Relaxed structures from a DFT study of an ordered alloy with In on 1 of 16 Si sites in Si (Fd-3m); neutral Si15In cell of symmetry F-43m, in shear on (111) along [11-2]

They can include metastable forms, forms that only their symmetry keeps from distorting, and reference structures, such as a clean host or a free molecule. Many lattices were held, and may come from another functional.

The crystal with its guest (Si15In), relaxed in r2SCAN with the lattice free:
{"group": "F-43m", "cell": {"a": 11.016}, "sites": [["In", "4a", 0, 0, 0], ["Si", "4b", 0, 0, 0.5], ["Si", "16e", 0.1247, 0.1247, 0.3753], ["Si", "16e", 0.1314, 0.1314, 0.8686], ["Si", "24g", 0.0004, 0.25, 0.75]]}

The crystal with its guest (Si15In), relaxed in r2SCAN with its shear strain held at 1.4% and its other strains free:
{"group": "Cm", "cell": {"a": 13.428, "b": 7.801, "c": 7.837, "beta": 125.49}, "sites": [["In", "2a", 0.0006, 0, 0.0013], ["Si", "2a", 0.0001, 0.5, 0.5003], ["Si", "2a", 0.0005, 0, 0.5006], ["Si", "2a", 0.1247, 0.5, 0.8738], ["Si", "2a", 0.1247, 0.5, 0.3753], ["Si", "2a", 0.1308, 0, 0.8673], ["Si", "2a", 0.1309, 0, 0.3937], ["Si", "2a", 0.4998, 0, 0.0001], ["Si", "4b", 0.2501, 0.2495, 0.5007], ["Si", "4b", 0.2502, 0.2496, 0], ["Si", "4b", 0.3686, 0.237, 0.8681], ["Si", "4b", 0.3751, 0.2493, 0.375]]}

The crystal with its guest (Si15In), relaxed in r2SCAN with its shear strain held at 3.5% and its other strains free:
{"group": "Cm", "cell": {"a": 13.333, "b": 7.821, "c": 7.906, "beta": 125.84}, "sites": [["In", "2a", 0.4985, 0.5, 0.9967], ["Si", "2a", 0.3698, 0.5, 0.607], ["Si", "2a", 0.37, 0.5, 0.1346], ["Si", "2a", 0.3753, 0, 0.6248], ["Si", "2a", 0.3755, 0, 0.1266], ["Si", "2a", 0.4994, 0.5, 0.4992], ["Si", "2a", 0.4997, 0, 0.4993], ["Si", "2a", 0.4998, 0, 0.9993], ["Si", "4b", 0.1253, 0.2508, 0.6255], ["Si", "4b", 0.1314, 0.2632, 0.1325], ["Si", "4b", 0.2496, 0.2503, 0.9996], ["Si", "4b", 0.2497, 0.2506, 0.4987]]}

The crystal with its guest (Si15In), relaxed in r2SCAN with its shear strain held at 7% and its other strains free:
{"group": "Cm", "cell": {"a": 13.185, "b": 7.861, "c": 8.021, "beta": 126.59}, "sites": [["In", "2a", 0.4972, 0.5, 0.9943], ["Si", "2a", 0.3706, 0.5, 0.6072], ["Si", "2a", 0.371, 0.5, 0.1368], ["Si", "2a", 0.3754, 0, 0.6249], ["Si", "2a", 0.3756, 0, 0.1273], ["Si", "2a", 0.4994, 0, 0.9986], ["Si", "2a", 0.4995, 0, 0.4989], ["Si", "2a", 0.4997, 0.5, 0.4992], ["Si", "4b", 0.126, 0.2511, 0.6265], ["Si", "4b", 0.131, 0.2634, 0.1327], ["Si", "4b", 0.2494, 0.2503, 0.9993], ["Si", "4b", 0.2494, 0.2507, 0.4979]]}

The crystal with its guest (Si15In), relaxed in r2SCAN with its shear strain held at 10.5% and its other strains free:
{"group": "Cm", "cell": {"a": 13.062, "b": 7.901, "c": 8.14, "beta": 127.5}, "sites": [["In", "2a", 0.496, 0.5, 0.9926], ["Si", "2a", 0, 0, 0.4994], ["Si", "2a", 0.3714, 0.5, 0.607], ["Si", "2a", 0.372, 0.5, 0.1384], ["Si", "2a", 0.3755, 0, 0.6247], ["Si", "2a", 0.3758, 0, 0.1278], ["Si", "2a", 0.4988, 0, 0.9979], ["Si", "2a", 0.4992, 0, 0.4987], ["Si", "4b", 0.1268, 0.2515, 0.6274], ["Si", "4b", 0.1307, 0.2635, 0.1327], ["Si", "4b", 0.249, 0.2508, 0.4973], ["Si", "4b", 0.2491, 0.2504, 0.9993]]}

The crystal with its guest (Si15In), relaxed in r2SCAN with its shear strain held at 14% and its other strains free:
{"group": "Cm", "cell": {"a": 12.958, "b": 7.934, "c": 8.261, "beta": 128.53}, "sites": [["In", "2a", 0.0054, 0, 0.0089], ["Si", "2a", 0.0014, 0.5, 0.5019], ["Si", "2a", 0.0022, 0.5, 0.0031], ["Si", "2a", 0.124, 0.5, 0.8718], ["Si", "2a", 0.1243, 0.5, 0.3753], ["Si", "2a", 0.1269, 0, 0.8598], ["Si", "2a", 0.1277, 0, 0.3931], ["Si", "2a", 0.4994, 0.5, 0.5002], ["Si", "4b", 0.2513, 0.2495, 0.0008], ["Si", "4b", 0.2515, 0.2492, 0.5033], ["Si", "4b", 0.3693, 0.2361, 0.8673], ["Si", "4b", 0.3722, 0.2481, 0.3715]]}

The crystal with its guest (Si15In), relaxed in r2SCAN with its shear strain held at 17.5% and its other strains free:
{"group": "Cm", "cell": {"a": 12.865, "b": 7.967, "c": 8.38, "beta": 129.62}, "sites": [["In", "2a", 0.493, 0.5, 0.9899], ["Si", "2a", 0.0014, 0, 0.5008], ["Si", "2a", 0.3731, 0.5, 0.6064], ["Si", "2a", 0.3739, 0.5, 0.1422], ["Si", "2a", 0.376, 0, 0.6245], ["Si", "2a", 0.3764, 0, 0.129], ["Si", "2a", 0.4964, 0, 0.9955], ["Si", "2a", 0.4981, 0, 0.4976], ["Si", "4b", 0.1289, 0.2525, 0.6295], ["Si", "4b", 0.1309, 0.2645, 0.1327], ["Si", "4b", 0.2479, 0.2507, 0.4962], ["Si", "4b", 0.2481, 0.2504, 0.9986]]}

The crystal with its guest (Si15In), relaxed in r2SCAN with its shear strain held at 21% and its other strains free:
{"group": "Cm", "cell": {"a": 12.787, "b": 7.991, "c": 8.501, "beta": 130.78}, "sites": [["In", "2a", 0.0086, 0, 0.0112], ["Si", "2a", 0.0027, 0.5, 0.5031], ["Si", "2a", 0.0056, 0.5, 0.0064], ["Si", "2a", 0.123, 0.5, 0.87], ["Si", "2a", 0.1234, 0.5, 0.3756], ["Si", "2a", 0.1254, 0, 0.8556], ["Si", "2a", 0.1259, 0, 0.394], ["Si", "2a", 0.4975, 0.5, 0.498], ["Si", "4b", 0.2527, 0.2497, 0.0023], ["Si", "4b", 0.2528, 0.2493, 0.5043], ["Si", "4b", 0.3686, 0.2346, 0.867], ["Si", "4b", 0.3698, 0.2469, 0.3694]]}

The crystal with its guest (Si15In), relaxed in r2SCAN with its shear strain held at 24.5% and its other strains free:
{"group": "Cm", "cell": {"a": 12.726, "b": 8.006, "c": 8.623, "beta": 131.99}, "sites": [["In", "2a", 0.4895, 0.5, 0.9877], ["Si", "2a", 0.0038, 0, 0.5035], ["Si", "2a", 0.3754, 0.5, 0.6054], ["Si", "2a", 0.3755, 0.5, 0.1468], ["Si", "2a", 0.3774, 0, 0.6245], ["Si", "2a", 0.3778, 0, 0.1312], ["Si", "2a", 0.4916, 0, 0.991], ["Si", "2a", 0.4963, 0, 0.496], ["Si", "4b", 0.1319, 0.2538, 0.6321], ["Si", "4b", 0.132, 0.2666, 0.1332], ["Si", "4b", 0.2462, 0.2504, 0.9967], ["Si", "4b", 0.2462, 0.2507, 0.495]]}

The crystal with its guest (Si15In), relaxed in r2SCAN with its shear strain held at 28% and its other strains free:
{"group": "Cm", "cell": {"a": 12.665, "b": 8.032, "c": 8.741, "beta": 133.21}, "sites": [["In", "2a", 0.4876, 0.5, 0.9866], ["Si", "2a", 0.0052, 0, 0.5051], ["Si", "2a", 0.3765, 0.5, 0.6051], ["Si", "2a", 0.3766, 0.5, 0.1491], ["Si", "2a", 0.378, 0, 0.6245], ["Si", "2a", 0.3782, 0, 0.1321], ["Si", "2a", 0.4889, 0, 0.9884], ["Si", "2a", 0.4953, 0, 0.4951], ["Si", "4b", 0.1325, 0.2676, 0.1332], ["Si", "4b", 0.1339, 0.2544, 0.634], ["Si", "4b", 0.2452, 0.2506, 0.9958], ["Si", "4b", 0.2453, 0.2508, 0.4941]]}

The crystal with its guest (Si15In), relaxed in r2SCAN with its shear strain held at 35% and its other strains free:
{"group": "Cm", "cell": {"a": 12.519, "b": 8.094, "c": 8.769, "beta": 134.26}, "sites": [["In", "2a", 0.4994, 0.5, 0.9826], ["Si", "2a", 0.2255, 0.5, 0.6038], ["Si", "2a", 0.2458, 0, 0.6257], ["Si", "2a", 0.2544, 0.5, 0.1344], ["Si", "2a", 0.2748, 0, 0.1532], ["Si", "2a", 0.4999, 0, 0.5075], ["Si", "2a", 0.4999, 0.5, 0.4931], ["Si", "2a", 0.4999, 0, 0.983], ["Si", "4b", 0.0001, 0.2446, 0.6377], ["Si", "4b", 0.0004, 0.2695, 0.1344], ["Si", "4b", 0.2488, 0.2507, 0.492], ["Si", "4b", 0.251, 0.2494, 0.9942]]}

The crystal with its guest (Si15In), relaxed in r2SCAN with its shear strain held at 38.5% and its other strains free:
{"group": "Cm", "cell": {"a": 12.42, "b": 8.104, "c": 8.554, "beta": 132.98}, "sites": [["In", "2a", 0.0014, 0, 0.023], ["Si", "2a", 0.0002, 0.5, 0.0201], ["Si", "2a", 0.0003, 0.5, 0.4915], ["Si", "2a", 0.0004, 0, 0.5076], ["Si", "2a", 0.2228, 0.5, 0.8445], ["Si", "2a", 0.2451, 0, 0.863], ["Si", "2a", 0.2544, 0.5, 0.3724], ["Si", "2a", 0.276, 0, 0.3974], ["Si", "4b", 0.2486, 0.25, 0.0072], ["Si", "4b", 0.2521, 0.2497, 0.5104], ["Si", "4b", 0.4991, 0.2299, 0.8636], ["Si", "4b", 0.4999, 0.2556, 0.3591]]}

The crystal with its guest (Si15In), relaxed in r2SCAN with its shear strain held at 42% and its other strains free:
{"group": "Cm", "cell": {"a": 12.331, "b": 8.084, "c": 8.352, "beta": 131.64}, "sites": [["In", "2a", 0.0019, 0, 0.0344], ["Si", "2a", 0.001, 0.5, 0.4878], ["Si", "2a", 0.0013, 0, 0.508], ["Si", "2a", 0.2183, 0.5, 0.84], ["Si", "2a", 0.2439, 0, 0.8595], ["Si", "2a", 0.2554, 0.5, 0.3701], ["Si", "2a", 0.279, 0, 0.3981], ["Si", "2a", 0.4999, 0, 0.0249], ["Si", "4b", 0.2468, 0.2493, 0.0083], ["Si", "4b", 0.2547, 0.2499, 0.5147], ["Si", "4b", 0.4984, 0.2299, 0.8631], ["Si", "4b", 0.4999, 0.2565, 0.3524]]}

The crystal with its guest (Si15In), relaxed in r2SCAN with its shear strain held at 31.5% and its other strains free:
{"group": "Cm", "cell": {"a": 12.603, "b": 8.073, "c": 8.85, "beta": 134.46}, "sites": [["In", "2a", 0.014, 0, 0.0143], ["Si", "2a", 0.0056, 0.5, 0.5057], ["Si", "2a", 0.0135, 0.5, 0.0137], ["Si", "2a", 0.1212, 0.5, 0.8671], ["Si", "2a", 0.1215, 0.5, 0.3755], ["Si", "2a", 0.1223, 0, 0.3953], ["Si", "2a", 0.1228, 0, 0.8494], ["Si", "2a", 0.4937, 0.5, 0.4939], ["Si", "4b", 0.2555, 0.2492, 0.5064], ["Si", "4b", 0.2555, 0.2494, 0.0048], ["Si", "4b", 0.3647, 0.2451, 0.3646], ["Si", "4b", 0.367, 0.2315, 0.8668]]}

The crystal with its guest (Si15In), relaxed in PBEsol with the lattice free:
{"group": "F-43m", "cell": {"a": 11.001}, "sites": [["In", "4a", 0, 0, 0], ["Si", "4b", 0, 0, 0.5], ["Si", "16e", 0.1247, 0.1247, 0.3753], ["Si", "16e", 0.1313, 0.1313, 0.8687], ["Si", "24g", 0.0002, 0.25, 0.75]]}

The crystal with its guest (Si15In), relaxed in PBEsol with its shear strain held at 1.4% and its other strains free:
{"group": "Cm", "cell": {"a": 13.41, "b": 7.791, "c": 7.826, "beta": 125.49}, "sites": [["In", "2a", 0.4994, 0.5, 0.9988], ["Si", "2a", 0.3693, 0.5, 0.6068], ["Si", "2a", 0.3693, 0.5, 0.1325], ["Si", "2a", 0.3753, 0, 0.6248], ["Si", "2a", 0.3753, 0, 0.1261], ["Si", "2a", 0.4996, 0.5, 0.4995], ["Si", "2a", 0.4998, 0, 0.4997], ["Si", "2a", 0.5, 0, 0.9997], ["Si", "4b", 0.1249, 0.2506, 0.625], ["Si", "4b", 0.1313, 0.2627, 0.1318], ["Si", "4b", 0.2498, 0.2502, 0.9998], ["Si", "4b", 0.2499, 0.2503, 0.4994]]}

The crystal with its guest (Si15In), relaxed in PBEsol with its shear strain held at 3.5% and its other strains free:
{"group": "Cm", "cell": {"a": 13.315, "b": 7.81, "c": 7.895, "beta": 125.85}, "sites": [["In", "2a", 0.0015, 0, 0.0031], ["Si", "2a", 0.0004, 0.5, 0.5008], ["Si", "2a", 0.0004, 0.5, 0.001], ["Si", "2a", 0.0004, 0, 0.5006], ["Si", "2a", 0.1245, 0.5, 0.8734], ["Si", "2a", 0.1247, 0.5, 0.3751], ["Si", "2a", 0.13, 0, 0.8657], ["Si", "2a", 0.1301, 0, 0.3925], ["Si", "4b", 0.2503, 0.2495, 0.5012], ["Si", "4b", 0.2504, 0.2498, 0.0006], ["Si", "4b", 0.3687, 0.2371, 0.8676], ["Si", "4b", 0.3747, 0.2492, 0.3744]]}

The crystal with its guest (Si15In), relaxed in PBEsol with its shear strain held at 7% and its other strains free:
{"group": "Cm", "cell": {"a": 13.168, "b": 7.85, "c": 8.01, "beta": 126.6}, "sites": [["In", "2a", 0.497, 0.5, 0.9943], ["Si", "2a", 0.3707, 0.5, 0.6075], ["Si", "2a", 0.3711, 0.5, 0.1365], ["Si", "2a", 0.3755, 0, 0.625], ["Si", "2a", 0.3757, 0, 0.1273], ["Si", "2a", 0.4992, 0, 0.9982], ["Si", "2a", 0.4994, 0, 0.4987], ["Si", "2a", 0.4999, 0.5, 0.4994], ["Si", "4b", 0.1261, 0.2512, 0.6267], ["Si", "4b", 0.1311, 0.263, 0.1327], ["Si", "4b", 0.2493, 0.2502, 0.9991], ["Si", "4b", 0.2493, 0.2505, 0.498]]}

The crystal with its guest (Si15In), relaxed in PBEsol with its shear strain held at 10.5% and its other strains free:
{"group": "Cm", "cell": {"a": 13.047, "b": 7.888, "c": 8.128, "beta": 127.55}, "sites": [["In", "2a", 0.4954, 0.5, 0.9921], ["Si", "2a", 0.0005, 0, 0.4998], ["Si", "2a", 0.3713, 0.5, 0.6067], ["Si", "2a", 0.372, 0.5, 0.1384], ["Si", "2a", 0.3757, 0, 0.625], ["Si", "2a", 0.376, 0, 0.128], ["Si", "2a", 0.4984, 0, 0.9974], ["Si", "2a", 0.499, 0, 0.4984], ["Si", "4b", 0.1271, 0.2517, 0.6278], ["Si", "4b", 0.1309, 0.2632, 0.1328], ["Si", "4b", 0.2488, 0.2504, 0.4975], ["Si", "4b", 0.2489, 0.2502, 0.999]]}

The crystal with its guest (Si15In), relaxed in PBEsol with its shear strain held at 14% and its other strains free:
{"group": "Cm", "cell": {"a": 12.939, "b": 7.92, "c": 8.245, "beta": 128.6}, "sites": [["In", "2a", 0.4938, 0.5, 0.9902], ["Si", "2a", 0.0013, 0, 0.5003], ["Si", "2a", 0.372, 0.5, 0.6058], ["Si", "2a", 0.373, 0.5, 0.1401], ["Si", "2a", 0.3761, 0, 0.6251], ["Si", "2a", 0.3764, 0, 0.1288], ["Si", "2a", 0.497, 0, 0.9961], ["Si", "2a", 0.4984, 0, 0.4979], ["Si", "4b", 0.1282, 0.2522, 0.6291], ["Si", "4b", 0.1312, 0.2638, 0.1331], ["Si", "4b", 0.2482, 0.2502, 0.4969], ["Si", "4b", 0.2484, 0.2501, 0.9987]]}

The crystal with its guest (Si15In), relaxed in PBEsol with its shear strain held at 17.5% and its other strains free:
{"group": "Cm", "cell": {"a": 12.842, "b": 7.946, "c": 8.362, "beta": 129.68}, "sites": [["In", "2a", 0.0079, 0, 0.0112], ["Si", "2a", 0.0023, 0.5, 0.5028], ["Si", "2a", 0.005, 0.5, 0.0059], ["Si", "2a", 0.123, 0.5, 0.8703], ["Si", "2a", 0.1234, 0.5, 0.3751], ["Si", "2a", 0.1262, 0, 0.8574], ["Si", "2a", 0.1271, 0, 0.3946], ["Si", "2a", 0.4976, 0.5, 0.4983], ["Si", "4b", 0.2524, 0.2501, 0.0021], ["Si", "4b", 0.2526, 0.2499, 0.5038], ["Si", "4b", 0.3683, 0.2352, 0.8665], ["Si", "4b", 0.3705, 0.2471, 0.3697]]}

The crystal with its guest (Si15In), relaxed in PBEsol with its shear strain held at 21% and its other strains free:
{"group": "Cm", "cell": {"a": 12.766, "b": 7.956, "c": 8.484, "beta": 130.83}, "sites": [["In", "2a", 0.0101, 0, 0.0122], ["Si", "2a", 0.0033, 0.5, 0.5037], ["Si", "2a", 0.0079, 0.5, 0.0088], ["Si", "2a", 0.1221, 0.5, 0.8689], ["Si", "2a", 0.1227, 0.5, 0.3752], ["Si", "2a", 0.1254, 0, 0.8546], ["Si", "2a", 0.1257, 0, 0.3946], ["Si", "2a", 0.4961, 0.5, 0.4964], ["Si", "4b", 0.2535, 0.2503, 0.0035], ["Si", "4b", 0.2536, 0.2498, 0.5049], ["Si", "4b", 0.3675, 0.2338, 0.8661], ["Si", "4b", 0.3687, 0.2463, 0.3683]]}

The crystal with its guest (Si15In), relaxed in PBEsol with its shear strain held at 24.5% and its other strains free:
{"group": "Cm", "cell": {"a": 12.693, "b": 7.98, "c": 8.6, "beta": 132.03}, "sites": [["In", "2a", 0.4873, 0.5, 0.9859], ["Si", "2a", 0.0057, 0, 0.5053], ["Si", "2a", 0.3755, 0.5, 0.1478], ["Si", "2a", 0.3756, 0.5, 0.6046], ["Si", "2a", 0.378, 0, 0.6248], ["Si", "2a", 0.3785, 0, 0.1323], ["Si", "2a", 0.4891, 0, 0.9884], ["Si", "2a", 0.4959, 0, 0.4956], ["Si", "4b", 0.1328, 0.2672, 0.1339], ["Si", "4b", 0.1335, 0.2545, 0.6338], ["Si", "4b", 0.2454, 0.2498, 0.9958], ["Si", "4b", 0.2454, 0.2502, 0.4942]]}

The crystal with its guest (Si15In), relaxed in PBEsol with its shear strain held at 31.5% and its other strains free:
{"group": "Cm", "cell": {"a": 12.561, "b": 8.029, "c": 8.821, "beta": 134.52}, "sites": [["In", "2a", 0.4823, 0.5, 0.9826], ["Si", "2a", 0.0102, 0, 0.5102], ["Si", "2a", 0.3775, 0.5, 0.1527], ["Si", "2a", 0.3785, 0.5, 0.604], ["Si", "2a", 0.3797, 0, 0.6249], ["Si", "2a", 0.3799, 0, 0.1347], ["Si", "2a", 0.4809, 0, 0.9807], ["Si", "2a", 0.494, 0, 0.4939], ["Si", "4b", 0.134, 0.2703, 0.1341], ["Si", "4b", 0.1385, 0.2562, 0.6383], ["Si", "4b", 0.2429, 0.2501, 0.9941], ["Si", "4b", 0.2431, 0.2504, 0.4916]]}

The crystal with its guest (Si15In), relaxed in PBEsol with its shear strain held at 29.75% and its other strains free:
{"group": "Cm", "cell": {"a": 12.577, "b": 8.034, "c": 8.76, "beta": 133.87}, "sites": [["In", "2a", 0.016, 0, 0.0164], ["Si", "2a", 0.0054, 0.5, 0.5056], ["Si", "2a", 0.0162, 0.5, 0.0165], ["Si", "2a", 0.1209, 0.5, 0.8665], ["Si", "2a", 0.1211, 0.5, 0.3754], ["Si", "2a", 0.1225, 0, 0.396], ["Si", "2a", 0.1229, 0, 0.8486], ["Si", "2a", 0.4909, 0.5, 0.4912], ["Si", "4b", 0.2559, 0.2496, 0.5073], ["Si", "4b", 0.2561, 0.2499, 0.0051], ["Si", "4b", 0.3632, 0.2443, 0.3631], ["Si", "4b", 0.3668, 0.2309, 0.8663]]}

The crystal with its guest (Si15In), relaxed in PBEsol with its shear strain held at 28% and its other strains free:
{"group": "Cm", "cell": {"a": 12.61, "b": 8.019, "c": 8.705, "beta": 133.25}, "sites": [["In", "2a", 0.4858, 0.5, 0.985], ["Si", "2a", 0.0078, 0, 0.5075], ["Si", "2a", 0.3765, 0.5, 0.15], ["Si", "2a", 0.3772, 0.5, 0.6048], ["Si", "2a", 0.3781, 0, 0.624], ["Si", "2a", 0.3789, 0, 0.1331], ["Si", "2a", 0.4855, 0, 0.985], ["Si", "2a", 0.495, 0, 0.4948], ["Si", "4b", 0.1329, 0.2686, 0.1336], ["Si", "4b", 0.1355, 0.2554, 0.6357], ["Si", "4b", 0.2445, 0.25, 0.9953], ["Si", "4b", 0.2446, 0.2506, 0.4932]]}

The crystal with its guest (Si15In), relaxed in RPBE with the lattice free:
{"group": "F-43m", "cell": {"a": 11.144}, "sites": [["In", "4a", 0, 0, 0], ["Si", "4b", 0, 0, 0.5], ["Si", "16e", 0.1247, 0.1247, 0.3753], ["Si", "16e", 0.1317, 0.1317, 0.8683], ["Si", "24g", 0.0005, 0.25, 0.75]]}

The crystal with its guest (Si15In), relaxed in RPBE with its shear strain held at 1.4% and its other strains free:
{"group": "Cm", "cell": {"a": 13.585, "b": 7.891, "c": 7.927, "beta": 125.5}, "sites": [["In", "2a", 0.4994, 0.5, 0.9987], ["Si", "2a", 0.0003, 0.5, 0.0001], ["Si", "2a", 0.3689, 0.5, 0.6056], ["Si", "2a", 0.3689, 0.5, 0.1329], ["Si", "2a", 0.3753, 0, 0.6247], ["Si", "2a", 0.3754, 0, 0.1262], ["Si", "2a", 0.4994, 0.5, 0.4993], ["Si", "2a", 0.4999, 0, 0.4997], ["Si", "4b", 0.1249, 0.2507, 0.625], ["Si", "4b", 0.1317, 0.2635, 0.1321], ["Si", "4b", 0.2498, 0.2505, 0.0002], ["Si", "4b", 0.2499, 0.2506, 0.4992]]}

The crystal with its guest (Si15In), relaxed in RPBE with its shear strain held at 3.5% and its other strains free:
{"group": "Cm", "cell": {"a": 13.49, "b": 7.91, "c": 7.998, "beta": 125.86}, "sites": [["In", "2a", 0.4984, 0.5, 0.9967], ["Si", "2a", 0.3695, 0.5, 0.6062], ["Si", "2a", 0.3697, 0.5, 0.1347], ["Si", "2a", 0.3753, 0, 0.6248], ["Si", "2a", 0.3755, 0, 0.1266], ["Si", "2a", 0.4993, 0.5, 0.4991], ["Si", "2a", 0.4997, 0, 0.4994], ["Si", "2a", 0.5, 0, 0.9995], ["Si", "4b", 0.1253, 0.2508, 0.6255], ["Si", "4b", 0.1317, 0.2637, 0.1327], ["Si", "4b", 0.2496, 0.2504, 0.9998], ["Si", "4b", 0.2497, 0.2507, 0.4986]]}

The crystal with its guest (Si15In), relaxed in RPBE with its shear strain held at 7% and its other strains free:
{"group": "Cm", "cell": {"a": 13.341, "b": 7.948, "c": 8.116, "beta": 126.6}, "sites": [["In", "2a", 0.4971, 0.5, 0.9942], ["Si", "2a", 0.3703, 0.5, 0.6063], ["Si", "2a", 0.3707, 0.5, 0.1369], ["Si", "2a", 0.3755, 0, 0.6248], ["Si", "2a", 0.3757, 0, 0.1272], ["Si", "2a", 0.4994, 0, 0.499], ["Si", "2a", 0.4995, 0, 0.9988], ["Si", "2a", 0.4996, 0.5, 0.4991], ["Si", "4b", 0.126, 0.2511, 0.6264], ["Si", "4b", 0.1313, 0.2638, 0.133], ["Si", "4b", 0.2494, 0.2504, 0.9995], ["Si", "4b", 0.2494, 0.2508, 0.4979]]}

The crystal with its guest (Si15In), relaxed in RPBE with its shear strain held at 10.5% and its other strains free:
{"group": "Cm", "cell": {"a": 13.213, "b": 7.989, "c": 8.235, "beta": 127.49}, "sites": [["In", "2a", 0.0041, 0, 0.0076], ["Si", "2a", 0.0001, 0, 0.5008], ["Si", "2a", 0.0009, 0.5, 0.5014], ["Si", "2a", 0.0011, 0.5, 0.0019], ["Si", "2a", 0.1242, 0.5, 0.8722], ["Si", "2a", 0.1245, 0.5, 0.3752], ["Si", "2a", 0.1282, 0, 0.8613], ["Si", "2a", 0.1289, 0, 0.3937], ["Si", "4b", 0.2509, 0.2495, 0.0006], ["Si", "4b", 0.251, 0.2492, 0.5027], ["Si", "4b", 0.3689, 0.236, 0.867], ["Si", "4b", 0.3732, 0.2485, 0.3726]]}

The crystal with its guest (Si15In), relaxed in RPBE with its shear strain held at 14% and its other strains free:
{"group": "Cm", "cell": {"a": 13.107, "b": 8.023, "c": 8.356, "beta": 128.53}, "sites": [["In", "2a", 0.0056, 0, 0.009], ["Si", "2a", 0.0013, 0.5, 0.5018], ["Si", "2a", 0.0021, 0.5, 0.0029], ["Si", "2a", 0.1239, 0.5, 0.8717], ["Si", "2a", 0.1242, 0.5, 0.3753], ["Si", "2a", 0.1274, 0, 0.8595], ["Si", "2a", 0.1281, 0, 0.3941], ["Si", "2a", 0.4995, 0.5, 0.5002], ["Si", "4b", 0.2514, 0.2495, 0.0008], ["Si", "4b", 0.2515, 0.2492, 0.5033], ["Si", "4b", 0.3689, 0.2356, 0.867], ["Si", "4b", 0.3722, 0.2481, 0.3716]]}

The crystal with its guest (Si15In), relaxed in RPBE with its shear strain held at 17.5% and its other strains free:
{"group": "Cm", "cell": {"a": 13.01, "b": 8.054, "c": 8.475, "beta": 129.62}, "sites": [["In", "2a", 0.4928, 0.5, 0.9895], ["Si", "2a", 0.0014, 0, 0.5009], ["Si", "2a", 0.3726, 0.5, 0.6052], ["Si", "2a", 0.3733, 0.5, 0.1425], ["Si", "2a", 0.3762, 0, 0.6246], ["Si", "2a", 0.3766, 0, 0.1292], ["Si", "2a", 0.4964, 0, 0.9956], ["Si", "2a", 0.4981, 0, 0.4977], ["Si", "4b", 0.1289, 0.2525, 0.6294], ["Si", "4b", 0.1314, 0.265, 0.1332], ["Si", "4b", 0.2479, 0.2506, 0.4962], ["Si", "4b", 0.248, 0.2503, 0.9986]]}

The crystal with its guest (Si15In), relaxed in RPBE with its shear strain held at 21% and its other strains free:
{"group": "Cm", "cell": {"a": 12.927, "b": 8.076, "c": 8.595, "beta": 130.78}, "sites": [["In", "2a", 0.4909, 0.5, 0.9883], ["Si", "2a", 0.0026, 0, 0.5022], ["Si", "2a", 0.3735, 0.5, 0.6044], ["Si", "2a", 0.3739, 0.5, 0.1448], ["Si", "2a", 0.3768, 0, 0.6246], ["Si", "2a", 0.3773, 0, 0.1303], ["Si", "2a", 0.4943, 0, 0.9935], ["Si", "2a", 0.4974, 0, 0.497], ["Si", "4b", 0.1303, 0.2531, 0.6306], ["Si", "4b", 0.1321, 0.2661, 0.1336], ["Si", "4b", 0.2471, 0.2505, 0.4956], ["Si", "4b", 0.2472, 0.2501, 0.9976]]}

The crystal with its guest (Si15In), relaxed in RPBE with its shear strain held at 24.5% and its other strains free:
{"group": "Cm", "cell": {"a": 12.864, "b": 8.087, "c": 8.718, "beta": 131.99}, "sites": [["In", "2a", 0.4889, 0.5, 0.9871], ["Si", "2a", 0.004, 0, 0.5037], ["Si", "2a", 0.3746, 0.5, 0.1471], ["Si", "2a", 0.3747, 0.5, 0.6036], ["Si", "2a", 0.3778, 0, 0.6248], ["Si", "2a", 0.3782, 0, 0.1318], ["Si", "2a", 0.4912, 0, 0.9906], ["Si", "2a", 0.4964, 0, 0.4961], ["Si", "4b", 0.1322, 0.2538, 0.6324], ["Si", "4b", 0.1329, 0.2676, 0.1341], ["Si", "4b", 0.246, 0.25, 0.9964], ["Si", "4b", 0.246, 0.2504, 0.4948]]}

The crystal with its guest (Si15In), relaxed in RPBE with its shear strain held at 31.5% and its other strains free:
{"group": "Cm", "cell": {"a": 12.732, "b": 8.15, "c": 8.943, "beta": 134.47}, "sites": [["In", "2a", 0.4847, 0.5, 0.9844], ["Si", "2a", 0.007, 0, 0.5069], ["Si", "2a", 0.3764, 0.5, 0.1513], ["Si", "2a", 0.3765, 0.5, 0.6019], ["Si", "2a", 0.3792, 0, 0.6249], ["Si", "2a", 0.3792, 0, 0.1337], ["Si", "2a", 0.4851, 0, 0.985], ["Si", "2a", 0.4948, 0, 0.4947], ["Si", "4b", 0.1341, 0.27, 0.1344], ["Si", "4b", 0.1362, 0.255, 0.6363], ["Si", "4b", 0.244, 0.2502, 0.9947], ["Si", "4b", 0.2442, 0.2503, 0.4932]]}

The crystal with its guest (Si15In), relaxed in RPBE with its shear strain held at 35% and its other strains free:
{"group": "Cm", "cell": {"a": 12.656, "b": 8.148, "c": 8.864, "beta": 134.25}, "sites": [["In", "2a", 0.0007, 0, 0.02], ["Si", "2a", 0, 0.5, 0.4914], ["Si", "2a", 0.0001, 0, 0.5061], ["Si", "2a", 0.0001, 0.5, 0.0196], ["Si", "2a", 0.2229, 0.5, 0.8459], ["Si", "2a", 0.245, 0, 0.8634], ["Si", "2a", 0.2548, 0.5, 0.3735], ["Si", "2a", 0.2768, 0, 0.4002], ["Si", "4b", 0.2489, 0.2497, 0.0066], ["Si", "4b", 0.2513, 0.2503, 0.5092], ["Si", "4b", 0.4997, 0.2282, 0.8637], ["Si", "4b", 0.4998, 0.2554, 0.3605]]}

The crystal with its guest (Si15In), relaxed in RPBE with its shear strain held at 28% and its other strains free:
{"group": "Cm", "cell": {"a": 12.795, "b": 8.118, "c": 8.831, "beta": 133.22}, "sites": [["In", "2a", 0.013, 0, 0.0139], ["Si", "2a", 0.0044, 0.5, 0.5046], ["Si", "2a", 0.0118, 0.5, 0.0122], ["Si", "2a", 0.1212, 0.5, 0.8672], ["Si", "2a", 0.1218, 0.5, 0.3756], ["Si", "2a", 0.1241, 0, 0.3969], ["Si", "2a", 0.1246, 0, 0.8508], ["Si", "2a", 0.4945, 0.5, 0.4948], ["Si", "4b", 0.2549, 0.2495, 0.5059], ["Si", "4b", 0.2549, 0.2499, 0.0044], ["Si", "4b", 0.366, 0.2455, 0.3658], ["Si", "4b", 0.3666, 0.2312, 0.8659]]}
